Relaxed crystal structures

Co2(AsO4)Cl (I41/amd), relaxed in r2SCAN+U:
{"group": "I4_1/amd", "origin": 2, "cell": {"a": 5.476, "c": 14.829}, "sites": [["Co", "8c", 0, 0, 0], ["Cl", "4a", 0, 0.75, 0.125], ["As", "4b", 0, 0.25, 0.375], ["O", "16h", 0, 0.5006, 0.3067]]}

Co2As2O7 (Cm), relaxed in r2SCAN+U:
{"group": "Cm", "cell": {"a": 6.527, "b": 8.538, "c": 4.798, "beta": 102.2}, "sites": [["Co", "4b", 0, 0.3079, 0.5], ["As", "2a", 0.2208, 0, 0.9143], ["As", "2a", 0.7512, 0, 0.1047], ["O", "2a", 0.0137, 0, 0.0785], ["O", "2a", 0.4125, 0, 0.2132], ["O", "2a", 0.6171, 0, 0.7637], ["O", "4b", 0.2246, 0.1622, 0.72], ["O", "4b", 0.753, 0.1682, 0.2894]]}

Co2As2O5 (C2), relaxed in r2SCAN+U:
{"group": "C2", "cell": {"a": 12.734, "b": 4.682, "c": 4.838, "beta": 98.88}, "sites": [["Co", "4c", 0.7473, 0, 0.7585], ["As", "4c", 0.9147, 0.5554, 0.7504], ["O", "4c", 0.8304, 0.6976, 0.9791], ["O", "4c", 0.8281, 0.2913, 0.5815], ["O", "2a", 0, 0.3355, 0]]}

Co2AsO3Cl (Ama2), relaxed in r2SCAN+U:
{"group": "Ama2", "cell": {"a": 8.51, "b": 12.055, "c": 5.292}, "sites": [["Co", "8c", 0.0554, 0.1837, 0], ["As", "4b", 0.25, 0.1324, 0.5024], ["O", "8c", 0.0909, 0.2092, 0.6396], ["O", "4b", 0.25, 0.2002, 0.2019], ["Cl", "4a", 0, 0, 0.0885]]}

CoO2 (Ima2), relaxed in r2SCAN+U:
{"group": "Ima2", "cell": {"a": 5.705, "b": 7.666, "c": 5.388}, "sites": [["Co", "4b", 0.25, 0.1239, 0.11], ["O", "4b", 0.25, 0.1899, 0.421], ["O", "4a", 0, 0, 0.0476]]}
